Relaxed structures: Zn0.4375Cd0.5625Se/Zn0.6875Cd0.3125Se on InP(001)

Each layer is strained to the substrate's lattice, and an alloy is one quasirandom cell.

A superlattice of the two layers (Cd20Se48Zn28), relaxed in r2SCAN:
96
Lattice="8.3226 0 0 0 8.3226 0 0 0 34.8124" pbc="T T T"
Zn 0.025 0.015 0.646
Cd 4.142 0.006 0.65
Zn 0.024 4.143 0.712
Cd 4.14 4.143 0.728
Se 6.364 4.164 2.143
Se 6.356 8.318 2.065
Se 1.972 0.094 2.152
Se 1.959 4.062 2.228
Zn 2.008 2.049 3.653
Cd 6.292 2.049 3.711
Cd 2.025 6.268 3.692
Cd 6.31 6.273 3.714
Se 4.022 2.073 5.067
Se 0.126 1.956 5.235
Se 4.161 6.239 5.227
Se 0.011 6.357 5.388
Zn 0.036 0.041 6.787
Cd 4.103 0.049 6.774
Cd 0.035 4.109 6.752
Cd 4.094 4.103 6.767
Se 6.348 0.124 8.188
Se 1.953 0.001 8.326
Se 6.24 4.047 8.3
Se 2.05 4.162 8.436
Zn 2.018 2.052 9.716
Zn 6.309 2.053 9.703
Zn 2.007 6.273 9.728
Cd 6.306 6.28 9.712
Se 4.162 2.034 10.935
Se 4.041 6.273 11.07
Se 0.002 2.061 11.161
Se 0.114 6.261 11.292
Zn 0.034 0.042 12.621
Cd 4.103 0.046 12.649
Zn 0.032 4.121 12.554
Cd 4.097 4.105 12.554
Se 6.343 4.153 13.935
Se 6.349 0.007 14.026
Se 1.946 4.027 14.091
Se 1.951 0.13 14.176
Zn 1.998 2.115 15.639
Cd 6.294 2.118 15.603
Cd 2.015 6.208 15.576
Cd 6.315 6.205 15.576
Se 4.051 2.203 17.011
Se 4.167 6.118 17.091
Se 0.084 2.101 17.191
Se 0.001 6.229 17.271
Zn 0.017 0.021 18.535
Cd 4.155 0.02 18.497
Zn 4.14 4.141 18.538
Zn 0.015 4.147 18.596
Se 2.091 4.166 19.947
Se 6.228 4.154 19.921
Se 1.978 0.002 19.977
Se 6.353 0.006 19.96
Zn 2.052 2.082 21.286
Zn 6.274 2.082 21.284
Zn 2.051 6.249 21.3
Zn 6.277 6.243 21.301
Se 4.161 1.985 22.558
Se 4.153 6.352 22.592
Se 0.004 2.092 22.665
Se 0.017 6.232 22.705
Zn 0.023 0.024 24.037
Zn 4.138 0.027 24.031
Zn 0.026 4.139 24.037
Cd 4.13 4.153 24.053
Se 6.24 0.009 25.341
Se 2.083 0.112 25.444
Se 6.362 4.162 25.433
Se 1.957 4.052 25.537
Zn 2.048 2.064 26.984
Cd 6.282 2.061 27.001
Cd 2.05 6.267 26.967
Cd 6.293 6.271 26.983
Se 4.055 2.177 28.42
Se 0.115 2.051 28.53
Se 4.169 6.138 28.521
Se 0.014 6.264 28.632
Zn 0.031 0.022 29.946
Zn 0.027 4.135 29.89
Zn 4.144 4.134 29.924
Cd 4.158 0.024 29.952
Se 6.273 4.142 31.25
Se 2.064 4.156 31.287
Se 6.376 0.008 31.384
Se 1.972 8.322 31.417
Zn 2.03 2.112 32.679
Zn 6.318 2.113 32.669
Zn 2.036 6.205 32.684
Zn 6.324 6.203 32.667
Se 4.173 2.101 33.887
Se 4.175 6.212 33.905
Se 0.011 2.109 34.112
Se 0.025 6.209 34.134
